Relaxed structures from a DFT study of these cases:
- MoCl5 adsorbed on a full inhibitor layer of CF3COOH (bound by CF3COOH → C2OF3* + O* + ½ H2; 3.9 per nm²) on bare Mo(110)
- the reaction MoCl5 → MoCl4* + Cl* at a full inhibitor layer of CF3COOH (bound by CF3COOH → C2OF3* + O* + ½ H2; 3.9 per nm²) on bare Mo(110)
- the reaction [O]* + MoCl5 → Cl* + [O]MoCl4 at a full inhibitor layer of CF3COOH (bound by CF3COOH → C2OF3* + O* + ½ H2; 3.9 per nm²) on bare Mo(110)
- MoCl5 adsorbed on a full inhibitor layer of CF3COOH (bound by CF3COOH → C2OF3* + O* + ½ H2; 3.9 per nm²), less one molecule per cell, on bare Mo(110)
- the reaction MoCl5 → MoCl4* + Cl* at a full inhibitor layer of CF3COOH (bound by CF3COOH → C2OF3* + O* + ½ H2; 3.9 per nm²), less one molecule per cell, on bare Mo(110)

They can include metastable forms and reference structures, such as a clean host or a free molecule. Learned potentials proposed many of the starting structures, and made any amorphous part.

A slab (C12Cl5F18Mo89O12, net moment 1 μB), relaxed in r2SCAN+rVV10 with the first 44 atoms held:
136
Lattice="12.9631 0 0 -6.1003 11.8623 0 0 0 27.5" pbc="T T F"
Mo 6.482 0 6
Mo 9.15 0.539 6
Mo 11.819 1.078 6
Mo 1.525 1.618 6
Mo 4.194 2.157 6
Mo 6.863 2.696 6
Mo 9.532 3.235 6
Mo -0.762 3.774 6
Mo 1.906 4.314 6
Mo 4.575 4.853 6
Mo 7.244 5.392 6
Mo -3.05 5.931 6
Mo -0.381 6.47 6
Mo 2.288 7.01 6
Mo 4.957 7.549 6
Mo 7.625 8.088 6
Mo -2.669 8.627 6
Mo 0 9.166 6
Mo 2.669 9.706 6
Mo 5.338 10.245 6
Mo -4.957 10.784 6
Mo -2.288 11.323 6
Mo 0 0 8.223
Mo 2.669 0.539 8.223
Mo 5.338 1.078 8.223
Mo 8.007 1.618 8.223
Mo 10.676 2.157 8.223
Mo 0.381 2.696 8.223
Mo 3.05 3.235 8.223
Mo 5.719 3.774 8.223
Mo 8.388 4.314 8.223
Mo -1.906 4.853 8.223
Mo 0.763 5.392 8.223
Mo 3.431 5.931 8.223
Mo 6.1 6.47 8.223
Mo 8.769 7.01 8.223
Mo -1.525 7.549 8.223
Mo 1.144 8.088 8.223
Mo 3.813 8.627 8.223
Mo 6.482 9.166 8.223
Mo -3.813 9.706 8.223
Mo -1.144 10.245 8.223
Mo 1.525 10.784 8.223
Mo 4.194 11.323 8.223
Mo 6.509 0.022 10.411
Mo 4.188 2.129 10.398
Mo 9.53 3.269 10.433
Mo -0.725 3.756 10.444
Mo 1.906 4.307 10.447
Mo 2.689 9.71 10.406
Mo -4.953 10.763 10.409
Mo 9.16 0.565 10.478
Mo 11.814 1.095 10.486
Mo 1.535 1.601 10.455
Mo 6.857 2.714 10.477
Mo 4.561 4.859 10.501
Mo 7.235 5.377 10.461
Mo -3.052 5.937 10.494
Mo -0.395 6.437 10.472
Mo 2.304 7.027 10.501
Mo 4.969 7.561 10.45
Mo 7.62 8.108 10.462
Mo -2.665 8.597 10.454
Mo 0.015 9.153 10.476
Mo 5.357 10.279 10.498
Mo -2.276 11.298 10.467
Mo -1.098 10.262 12.538
Mo 2.587 0.565 12.624
Mo 7.906 1.646 12.635
Mo 3.008 3.221 12.64
Mo 5.733 3.794 12.583
Mo 8.793 6.974 12.619
Mo 1.157 8.113 12.592
Mo 1.6 10.809 12.635
Mo 4.203 11.363 12.601
Mo 0.127 0.018 12.743
Mo 5.286 1.139 12.67
Mo 10.546 2.229 12.667
Mo 0.288 2.726 12.692
Mo 8.382 4.352 12.734
Mo -1.953 4.73 12.718
Mo 0.775 5.43 12.72
Mo 3.426 5.951 12.681
Mo 6.142 6.563 12.675
Mo 3.856 8.737 12.693
Mo 6.481 9.176 12.695
Mo -3.778 9.716 12.667
Mo -1.516 7.624 12.811
O 3.755 1.694 13.839
O 6.756 4.957 13.803
O -2.171 9.208 13.838
O 2.266 9.301 13.826
O -0.355 4.25 13.881
O 0.067 7.016 13.864
O 10.766 0.802 14.144
O 4.484 7.177 14.12
O -0.048 11.366 14.052
C 7.025 0.488 14.188
C 12.093 1.297 14.164
C 9.745 5.571 14.213
O 7.536 10.365 14.213
C -4.273 11.156 14.231
C 2.974 4.411 14.338
O -2.926 6.931 14.267
C 5.546 8.061 14.266
O 2.199 5.49 14.375
F 4.961 3.647 15.365
F 8.776 3.874 15.503
C -0.628 1.762 15.581
C 3.709 4.107 15.644
C 9.281 5.13 15.581
C -3.655 11.151 15.634
F -2.359 11.492 15.568
C 7.376 0.601 15.663
F 0.586 2.326 15.7
F 8.427 1.415 15.818
C 5.866 8.269 15.751
F 7.185 8.355 15.935
F 11.418 2.673 15.957
F 8.323 5.921 16.076
F 5.311 9.417 16.182
F -3.732 9.933 16.176
F 1.597 11.27 16.176
F 3.079 3.146 16.323
F 12.248 0.746 16.446
F 6.348 1.095 16.366
F 3.836 5.165 16.434
F 1.848 0.143 16.466
F 10.285 5.112 16.459
F 5.413 7.273 16.507
Cl -0.746 8.89 16.539
Cl 2.285 7.951 16.662
Cl 0.465 5.276 17.077
Mo 0.344 7.378 17.78
Cl -1.61 6.975 18.933
Cl 1.3 8.055 19.685

A slab (C12Cl5F18Mo89O12, net moment 1 μB), relaxed in r2SCAN+rVV10 with the first 44 atoms held:
136
Lattice="12.9631 0 0 -6.1003 11.8623 0 0 0 27.5" pbc="T T F"
Mo 6.482 0 6
Mo 9.15 0.539 6
Mo 11.819 1.078 6
Mo 1.525 1.618 6
Mo 4.194 2.157 6
Mo 6.863 2.696 6
Mo 9.532 3.235 6
Mo -0.762 3.774 6
Mo 1.906 4.314 6
Mo 4.575 4.853 6
Mo 7.244 5.392 6
Mo -3.05 5.931 6
Mo -0.381 6.47 6
Mo 2.288 7.01 6
Mo 4.957 7.549 6
Mo 7.625 8.088 6
Mo -2.669 8.627 6
Mo 0 9.166 6
Mo 2.669 9.706 6
Mo 5.338 10.245 6
Mo -4.957 10.784 6
Mo -2.288 11.323 6
Mo 0 0 8.223
Mo 2.669 0.539 8.223
Mo 5.338 1.078 8.223
Mo 8.007 1.618 8.223
Mo 10.676 2.157 8.223
Mo 0.381 2.696 8.223
Mo 3.05 3.235 8.223
Mo 5.719 3.774 8.223
Mo 8.388 4.314 8.223
Mo -1.906 4.853 8.223
Mo 0.763 5.392 8.223
Mo 3.431 5.931 8.223
Mo 6.1 6.47 8.223
Mo 8.769 7.01 8.223
Mo -1.525 7.549 8.223
Mo 1.144 8.088 8.223
Mo 3.813 8.627 8.223
Mo 6.482 9.166 8.223
Mo -3.813 9.706 8.223
Mo -1.144 10.245 8.223
Mo 1.525 10.784 8.223
Mo 4.194 11.323 8.223
Mo 6.509 0.022 10.41
Mo 4.188 2.129 10.398
Mo 9.53 3.269 10.434
Mo -0.724 3.756 10.443
Mo 1.907 4.307 10.447
Mo 2.689 9.711 10.407
Mo -4.953 10.764 10.409
Mo 9.16 0.565 10.477
Mo 11.814 1.095 10.486
Mo 1.535 1.601 10.455
Mo 6.857 2.714 10.477
Mo 4.561 4.859 10.5
Mo 7.234 5.377 10.46
Mo -3.053 5.937 10.494
Mo -0.396 6.437 10.471
Mo 2.305 7.027 10.501
Mo 4.968 7.562 10.451
Mo 7.62 8.108 10.463
Mo -2.665 8.598 10.454
Mo 0.015 9.153 10.476
Mo 5.357 10.278 10.498
Mo -2.276 11.297 10.467
Mo -1.098 10.263 12.538
Mo 2.588 0.566 12.624
Mo 7.906 1.646 12.634
Mo 3.008 3.221 12.641
Mo 5.733 3.793 12.581
Mo 8.794 6.973 12.619
Mo 1.158 8.112 12.591
Mo 1.601 10.808 12.635
Mo 4.203 11.362 12.6
Mo 0.129 0.019 12.743
Mo 5.287 1.139 12.669
Mo 10.545 2.228 12.667
Mo 0.288 2.726 12.692
Mo 8.382 4.352 12.733
Mo -1.954 4.732 12.718
Mo 0.774 5.429 12.719
Mo 3.425 5.95 12.68
Mo 6.144 6.561 12.676
Mo 3.856 8.735 12.695
Mo 6.478 9.181 12.695
Mo -3.779 9.717 12.667
Mo -1.516 7.625 12.812
O 3.758 1.695 13.839
O 6.754 4.954 13.803
O -2.171 9.209 13.838
O 2.265 9.301 13.827
O -0.355 4.25 13.881
O 0.067 7.015 13.863
O 10.769 0.801 14.142
O 4.48 7.182 14.117
O -0.046 11.364 14.053
C 7.026 0.487 14.187
C 12.094 1.299 14.164
C 9.748 5.575 14.213
O 7.538 10.365 14.214
C -4.273 11.158 14.232
C 2.971 4.409 14.339
O -2.928 6.935 14.269
C 5.56 8.049 14.264
O 2.197 5.489 14.375
F 4.957 3.655 15.377
F 8.779 3.873 15.496
C -0.629 1.762 15.582
C 3.7 4.104 15.649
C 9.283 5.13 15.58
C -3.653 11.153 15.635
F -2.357 11.497 15.567
C 7.382 0.599 15.661
F 0.583 2.328 15.704
C 5.886 8.237 15.749
F 8.423 1.426 15.815
F 7.203 8.351 15.927
F 11.414 2.67 15.959
F 8.325 5.917 16.078
F 5.306 9.362 16.207
F -3.726 9.935 16.177
F 1.623 11.27 16.167
F 3.072 3.135 16.319
F 12.247 0.744 16.445
F 6.352 1.075 16.372
F 3.813 5.159 16.445
F 1.849 0.144 16.466
F 10.286 5.108 16.459
F 5.46 7.216 16.489
Cl -0.702 8.928 16.521
Cl 2.308 7.947 16.675
Cl 0.453 5.277 17.074
Mo 0.347 7.382 17.76
Cl -1.627 7.034 18.895
Cl 1.304 8.002 19.686

A slab (C12F18Mo88O12), relaxed in r2SCAN+rVV10 with the first 44 atoms held:
130
Lattice="12.9631 0 0 -6.1003 11.8623 0 0 0 25" pbc="T T F"
Mo 6.482 0 6
Mo 9.15 0.539 6
Mo 11.819 1.078 6
Mo 1.525 1.618 6
Mo 4.194 2.157 6
Mo 6.863 2.696 6
Mo 9.532 3.235 6
Mo -0.762 3.774 6
Mo 1.906 4.314 6
Mo 4.575 4.853 6
Mo 7.244 5.392 6
Mo -3.05 5.931 6
Mo -0.381 6.47 6
Mo 2.288 7.01 6
Mo 4.957 7.549 6
Mo 7.625 8.088 6
Mo -2.669 8.627 6
Mo 0 9.166 6
Mo 2.669 9.706 6
Mo 5.338 10.245 6
Mo -4.957 10.784 6
Mo -2.288 11.323 6
Mo 0 0 8.223
Mo 2.669 0.539 8.223
Mo 5.338 1.078 8.223
Mo 8.007 1.618 8.223
Mo 10.676 2.157 8.223
Mo 0.381 2.696 8.223
Mo 3.05 3.235 8.223
Mo 5.719 3.774 8.223
Mo 8.388 4.314 8.223
Mo -1.906 4.853 8.223
Mo 0.763 5.392 8.223
Mo 3.431 5.931 8.223
Mo 6.1 6.47 8.223
Mo 8.769 7.01 8.223
Mo -1.525 7.549 8.223
Mo 1.144 8.088 8.223
Mo 3.813 8.627 8.223
Mo 6.482 9.166 8.223
Mo -3.813 9.706 8.223
Mo -1.144 10.245 8.223
Mo 1.525 10.784 8.223
Mo 4.194 11.323 8.223
Mo 6.51 0.024 10.414
Mo 4.185 2.13 10.405
Mo 9.531 3.268 10.432
Mo -0.724 3.753 10.444
Mo 1.905 4.305 10.448
Mo 4.975 7.557 10.45
Mo -2.663 8.595 10.449
Mo 2.68 9.707 10.394
Mo -4.952 10.764 10.409
Mo 9.161 0.565 10.483
Mo 11.816 1.094 10.489
Mo 1.535 1.597 10.459
Mo 6.858 2.715 10.48
Mo 4.563 4.859 10.505
Mo 7.241 5.387 10.47
Mo -3.052 5.936 10.491
Mo -0.397 6.433 10.467
Mo 2.301 7.024 10.493
Mo 7.619 8.113 10.459
Mo 0.014 9.152 10.472
Mo 5.353 10.281 10.499
Mo -2.272 11.3 10.467
Mo -1.097 10.259 12.534
Mo 2.589 0.554 12.633
Mo 7.91 1.652 12.634
Mo 5.73 3.799 12.587
Mo 8.784 6.98 12.617
Mo 1.152 8.112 12.582
Mo 1.604 10.808 12.639
Mo 4.198 11.375 12.612
Mo 0.136 -0.001 12.749
Mo 5.288 1.138 12.676
Mo 10.548 2.23 12.67
Mo 0.292 2.72 12.693
Mo 3.008 3.218 12.651
Mo 8.375 4.356 12.734
Mo -1.955 4.727 12.717
Mo 0.777 5.426 12.722
Mo 3.425 5.95 12.671
Mo 6.128 6.574 12.69
Mo 3.848 8.754 12.664
Mo 6.524 9.142 12.694
Mo -3.758 9.711 12.664
Mo -1.514 7.616 12.802
O 3.75 1.681 13.849
O 6.759 4.966 13.805
O -2.151 9.197 13.842
O 2.25 9.27 13.831
O -0.355 4.247 13.877
O 0.066 7.016 13.858
O -0.046 11.364 14.05
O 4.533 7.145 14.093
C 7.029 0.486 14.185
O 10.765 0.816 14.157
C 12.101 1.285 14.165
C 9.74 5.571 14.21
O 7.556 10.324 14.21
C -4.264 11.13 14.24
C 3.012 4.442 14.334
O -2.923 6.93 14.252
C 5.349 8.266 14.253
O 2.205 5.502 14.375
F 4.98 3.608 15.336
C -0.599 1.779 15.57
F 8.765 3.912 15.554
C 3.792 4.209 15.624
C 9.271 5.167 15.589
C -3.66 11.089 15.647
F -2.361 11.413 15.607
C 7.369 0.612 15.661
F 0.629 2.323 15.66
C 5.39 8.673 15.727
F 8.428 1.417 15.816
F 5.4 10.013 15.833
F 11.466 2.713 15.934
F 8.311 5.981 16.051
F -3.768 9.856 16.159
F 1.574 11.281 16.189
F 4.066 5.332 16.286
F 6.493 8.203 16.325
F 6.343 1.122 16.353
F 3.121 3.393 16.437
F 4.328 8.221 16.395
F 1.839 0.069 16.489
F 12.272 0.789 16.464
F 10.27 5.18 16.473

A slab (C12Cl5F18Mo89O12, net moment 1.9 μB), relaxed in r2SCAN+rVV10 with the first 44 atoms held:
136
Lattice="12.9631 0 0 -6.1003 11.8623 0 0 0 27.5" pbc="T T F"
Mo 6.482 0 6
Mo 9.15 0.539 6
Mo 11.819 1.078 6
Mo 1.525 1.618 6
Mo 4.194 2.157 6
Mo 6.863 2.696 6
Mo 9.532 3.235 6
Mo -0.762 3.774 6
Mo 1.906 4.314 6
Mo 4.575 4.853 6
Mo 7.244 5.392 6
Mo -3.05 5.931 6
Mo -0.381 6.47 6
Mo 2.288 7.01 6
Mo 4.957 7.549 6
Mo 7.625 8.088 6
Mo -2.669 8.627 6
Mo 0 9.166 6
Mo 2.669 9.706 6
Mo 5.338 10.245 6
Mo -4.957 10.784 6
Mo -2.288 11.323 6
Mo 0 0 8.223
Mo 2.669 0.539 8.223
Mo 5.338 1.078 8.223
Mo 8.007 1.618 8.223
Mo 10.676 2.157 8.223
Mo 0.381 2.696 8.223
Mo 3.05 3.235 8.223
Mo 5.719 3.774 8.223
Mo 8.388 4.314 8.223
Mo -1.906 4.853 8.223
Mo 0.763 5.392 8.223
Mo 3.431 5.931 8.223
Mo 6.1 6.47 8.223
Mo 8.769 7.01 8.223
Mo -1.525 7.549 8.223
Mo 1.144 8.088 8.223
Mo 3.813 8.627 8.223
Mo 6.482 9.166 8.223
Mo -3.813 9.706 8.223
Mo -1.144 10.245 8.223
Mo 1.525 10.784 8.223
Mo 4.194 11.323 8.223
Mo 6.493 0.02 10.413
Mo 1.536 1.607 10.45
Mo 4.179 2.131 10.401
Mo 9.522 3.258 10.43
Mo 1.911 4.313 10.447
Mo -3.03 5.91 10.434
Mo -0.384 6.437 10.446
Mo -2.67 8.582 10.445
Mo 2.67 9.705 10.378
Mo 9.149 0.556 10.469
Mo 11.807 1.094 10.483
Mo 6.849 2.705 10.465
Mo -0.741 3.757 10.47
Mo 4.572 4.866 10.509
Mo 7.254 5.39 10.471
Mo 2.307 7.024 10.482
Mo 4.998 7.565 10.468
Mo 7.638 8.117 10.523
Mo 0.006 9.164 10.462
Mo 5.344 10.276 10.496
Mo -4.97 10.747 10.465
Mo -2.296 11.291 10.474
Mo 2.568 0.529 12.608
Mo 7.896 1.638 12.633
Mo 10.525 2.193 12.638
Mo 5.708 3.766 12.574
Mo 8.858 6.873 12.64
Mo 1.155 8.124 12.555
Mo -1.131 10.26 12.552
Mo 1.581 10.804 12.625
Mo 4.203 11.353 12.588
Mo 0.128 0.067 12.748
Mo 5.282 1.126 12.675
Mo 0.282 2.746 12.685
Mo 2.999 3.208 12.67
Mo 8.335 4.305 12.731
Mo -1.99 4.789 12.69
Mo 0.801 5.407 12.702
Mo 3.418 5.958 12.691
Mo 6.122 6.539 12.691
Mo -1.478 7.563 12.713
Mo 3.827 8.726 12.665
Mo -3.712 9.662 12.788
Mo 6.426 9.255 12.897
O 3.732 1.646 13.844
O -0.384 4.277 13.838
O 6.729 4.908 13.812
O 0.092 7.007 13.806
O 2.201 9.265 13.824
O -2.062 9.098 13.874
O 10.882 0.76 14.102
O 4.688 7.125 14.114
O -0.067 11.368 14.067
C 7.046 0.453 14.189
C 12.099 1.464 14.157
O -2.528 6.311 14.161
C 3.002 4.452 14.344
C 9.453 5.347 14.258
C 5.035 8.491 14.341
C -4.512 11.06 14.256
O 2.182 5.51 14.372
O 7.077 10.74 14.398
Cl 8.127 8.223 14.509
F 4.922 3.588 15.408
C -0.72 1.919 15.6
F -2.566 11.147 15.594
C -3.898 11.358 15.623
C 7.422 0.585 15.654
C 3.756 4.239 15.65
C 9.118 5.043 15.715
F 8.57 1.269 15.765
F 0.374 2.659 15.794
F 8.584 3.816 15.802
C 4.751 8.905 15.76
F 4.593 10.241 15.813
F 2.023 0.756 16.032
F 11.173 2.664 15.95
F 8.211 5.9 16.217
F 3.643 8.334 16.247
F 1.499 11.252 16.227
F 6.474 1.239 16.34
F 4.055 5.376 16.281
F 12.282 0.876 16.437
F 3.037 3.478 16.479
F 10.2 5.096 16.49
Cl 0.271 8.344 16.503
F 5.764 8.585 16.59
F -4.418 10.553 16.558
Cl -3.07 8.053 17.916
Mo -1.007 8.821 18.261
Cl -1.046 11.014 18.646
Cl -0.161 7.779 20.04

A slab (C12Cl5F18Mo89O12, net moment 1.9 μB), relaxed in r2SCAN+rVV10 with the first 44 atoms held:
136
Lattice="12.9631 0 0 -6.1003 11.8623 0 0 0 27.5" pbc="T T F"
Mo 6.482 0 6
Mo 9.15 0.539 6
Mo 11.819 1.078 6
Mo 1.525 1.618 6
Mo 4.194 2.157 6
Mo 6.863 2.696 6
Mo 9.532 3.235 6
Mo -0.762 3.774 6
Mo 1.906 4.314 6
Mo 4.575 4.853 6
Mo 7.244 5.392 6
Mo -3.05 5.931 6
Mo -0.381 6.47 6
Mo 2.288 7.01 6
Mo 4.957 7.549 6
Mo 7.625 8.088 6
Mo -2.669 8.627 6
Mo 0 9.166 6
Mo 2.669 9.706 6
Mo 5.338 10.245 6
Mo -4.957 10.784 6
Mo -2.288 11.323 6
Mo 0 0 8.223
Mo 2.669 0.539 8.223
Mo 5.338 1.078 8.223
Mo 8.007 1.618 8.223
Mo 10.676 2.157 8.223
Mo 0.381 2.696 8.223
Mo 3.05 3.235 8.223
Mo 5.719 3.774 8.223
Mo 8.388 4.314 8.223
Mo -1.906 4.853 8.223
Mo 0.763 5.392 8.223
Mo 3.431 5.931 8.223
Mo 6.1 6.47 8.223
Mo 8.769 7.01 8.223
Mo -1.525 7.549 8.223
Mo 1.144 8.088 8.223
Mo 3.813 8.627 8.223
Mo 6.482 9.166 8.223
Mo -3.813 9.706 8.223
Mo -1.144 10.245 8.223
Mo 1.525 10.784 8.223
Mo 4.194 11.323 8.223
Mo 6.497 0.031 10.396
Mo 4.178 2.124 10.394
Mo 9.529 3.27 10.424
Mo -0.72 3.751 10.438
Mo -2.652 8.569 10.42
Mo 2.673 9.726 10.364
Mo -4.973 10.75 10.422
Mo 9.149 0.575 10.461
Mo 11.805 1.093 10.481
Mo 1.534 1.59 10.451
Mo 6.853 2.72 10.468
Mo 1.917 4.317 10.466
Mo 4.569 4.865 10.518
Mo 7.255 5.407 10.498
Mo -3.033 5.928 10.475
Mo -0.385 6.428 10.463
Mo 2.31 7.032 10.516
Mo 4.976 7.556 10.493
Mo 7.612 8.102 10.485
Mo 0.017 9.146 10.465
Mo 5.345 10.282 10.479
Mo -2.284 11.295 10.458
Mo -1.101 10.27 12.523
Mo 2.563 0.524 12.605
Mo 7.899 1.639 12.634
Mo 10.537 2.224 12.643
Mo 5.736 3.766 12.564
Mo 1.166 8.116 12.589
Mo -3.719 9.688 12.642
Mo 1.579 10.832 12.595
Mo 4.188 11.341 12.577
Mo 0.13 0.017 12.748
Mo 5.283 1.129 12.664
Mo 0.29 2.711 12.697
Mo 2.993 3.168 12.653
Mo 8.398 4.346 12.698
Mo -1.945 4.744 12.695
Mo 0.776 5.408 12.719
Mo 8.8 7.009 12.723
Mo 3.887 8.709 12.685
Mo 3.436 5.897 12.812
Mo 6.079 6.531 12.774
Mo -1.505 7.593 12.773
Mo 6.491 9.208 12.789
O 3.742 1.624 13.837
O 6.796 4.843 13.801
O 0.089 7.019 13.844
O -2.135 9.19 13.83
O 2.208 9.355 13.782
O -0.37 4.234 13.87
O 10.812 0.767 14.098
C 12.093 1.361 14.147
O -0.084 11.37 14.061
C 7.009 0.471 14.184
C 9.782 5.541 14.229
C -4.536 10.845 14.228
O -2.802 6.882 14.287
O 7.05 10.568 14.343
C 2.886 4.301 14.386
O 2.13 5.389 14.439
O 4.739 6.379 14.427
C 4.104 7.544 14.407
Cl 7.261 7.699 14.586
F 4.901 3.614 15.421
F -2.594 11.274 15.505
C -0.68 1.79 15.585
F 8.944 3.83 15.599
C 9.426 5.086 15.628
C -3.896 10.964 15.603
C 7.361 0.601 15.656
C 3.615 3.955 15.693
F 8.445 1.376 15.796
F 0.53 2.337 15.767
C 3.685 8.023 15.812
F 11.359 2.702 15.937
F 3.85 9.351 15.912
F 2.399 7.744 16.083
F 8.505 5.85 16.235
F -3.987 9.777 16.238
F 1.533 11.27 16.199
F 6.355 1.151 16.347
F 3.043 2.904 16.284
F 1.635 0.013 16.392
F 12.14 0.762 16.427
F -2.452 5.108 16.415
Cl -0.709 8.702 16.542
F 3.637 4.956 16.568
F 4.445 7.462 16.753
Cl 0.516 5.257 17.261
Mo -0.063 7.239 18.093
Cl 1.595 8.092 19.316
Cl -1.809 6.917 19.44

A slab (C12F18Mo88O12), relaxed in r2SCAN+rVV10 with the first 44 atoms held:
130
Lattice="12.9631 0 0 -6.1003 11.8623 0 0 0 25" pbc="T T F"
Mo 6.482 0 6
Mo 9.15 0.539 6
Mo 11.819 1.078 6
Mo 1.525 1.618 6
Mo 4.194 2.157 6
Mo 6.863 2.696 6
Mo 9.532 3.235 6
Mo -0.762 3.774 6
Mo 1.906 4.314 6
Mo 4.575 4.853 6
Mo 7.244 5.392 6
Mo -3.05 5.931 6
Mo -0.381 6.47 6
Mo 2.288 7.01 6
Mo 4.957 7.549 6
Mo 7.625 8.088 6
Mo -2.669 8.627 6
Mo 0 9.166 6
Mo 2.669 9.706 6
Mo 5.338 10.245 6
Mo -4.957 10.784 6
Mo -2.288 11.323 6
Mo 0 0 8.223
Mo 2.669 0.539 8.223
Mo 5.338 1.078 8.223
Mo 8.007 1.618 8.223
Mo 10.676 2.157 8.223
Mo 0.381 2.696 8.223
Mo 3.05 3.235 8.223
Mo 5.719 3.774 8.223
Mo 8.388 4.314 8.223
Mo -1.906 4.853 8.223
Mo 0.763 5.392 8.223
Mo 3.431 5.931 8.223
Mo 6.1 6.47 8.223
Mo 8.769 7.01 8.223
Mo -1.525 7.549 8.223
Mo 1.144 8.088 8.223
Mo 3.813 8.627 8.223
Mo 6.482 9.166 8.223
Mo -3.813 9.706 8.223
Mo -1.144 10.245 8.223
Mo 1.525 10.784 8.223
Mo 4.194 11.323 8.223
Mo 6.492 0.032 10.406
Mo 4.183 2.13 10.404
Mo 9.534 3.262 10.423
Mo -0.721 3.749 10.444
Mo -2.654 8.577 10.417
Mo 2.656 9.725 10.364
Mo -4.963 10.754 10.424
Mo 9.147 0.568 10.472
Mo 11.812 1.086 10.483
Mo 1.537 1.593 10.471
Mo 6.859 2.716 10.473
Mo 1.911 4.309 10.461
Mo 4.571 4.862 10.524
Mo 7.252 5.394 10.468
Mo -3.045 5.929 10.493
Mo -0.387 6.43 10.469
Mo 2.312 7.028 10.508
Mo 4.978 7.558 10.473
Mo 7.614 8.106 10.453
Mo 0.01 9.153 10.463
Mo 5.348 10.276 10.498
Mo -2.282 11.302 10.464
Mo -1.114 10.267 12.532
Mo 2.571 0.53 12.619
Mo 7.904 1.637 12.634
Mo 10.555 2.216 12.647
Mo 5.758 3.785 12.577
Mo 8.747 7.022 12.649
Mo 1.173 8.115 12.587
Mo -3.75 9.649 12.634
Mo 1.558 10.815 12.624
Mo 4.177 11.347 12.592
Mo 5.282 1.134 12.668
Mo 0.302 2.702 12.706
Mo 3.022 3.207 12.67
Mo 8.415 4.34 12.7
Mo -1.925 4.715 12.719
Mo 0.789 5.42 12.72
Mo 3.439 5.929 12.747
Mo 6.106 6.582 12.748
Mo 3.812 8.796 12.665
Mo 6.491 9.124 12.73
Mo -1.502 7.597 12.777
Mo -5.962 11.849 12.771
O 3.742 1.652 13.843
O 6.828 4.923 13.775
O -2.149 9.181 13.827
O 2.223 9.326 13.849
O -0.344 4.239 13.881
O 0.076 7.02 13.852
O 10.82 0.765 14.11
O -0.087 11.379 14.07
C 7.003 0.485 14.186
C 12.107 1.347 14.165
C 9.729 5.546 14.191
O -2.91 6.905 14.224
C 4.969 8.001 14.247
C -4.57 10.787 14.225
O 4.752 6.618 14.282
O 7.044 10.446 14.332
C 2.92 4.384 14.375
O 2.164 5.475 14.408
F 4.945 3.708 15.385
F -2.651 11.298 15.505
C -0.691 1.826 15.594
F 8.763 3.919 15.587
C 9.255 5.176 15.58
C -3.933 10.906 15.601
C 7.361 0.637 15.655
C 3.669 4.088 15.679
C 5.052 8.536 15.669
F 4.831 9.864 15.683
F 8.46 1.399 15.77
F 0.526 2.356 15.784
F 11.354 2.77 15.887
F 8.285 6 16.005
F 6.239 8.305 16.25
F -3.954 9.705 16.2
F 1.518 11.314 16.218
F 6.368 1.218 16.337
F 3.097 3.073 16.328
F 4.111 7.965 16.429
F -4.559 11.767 16.404
F 12.089 0.834 16.467
F 3.732 5.128 16.498
F 10.25 5.236 16.468
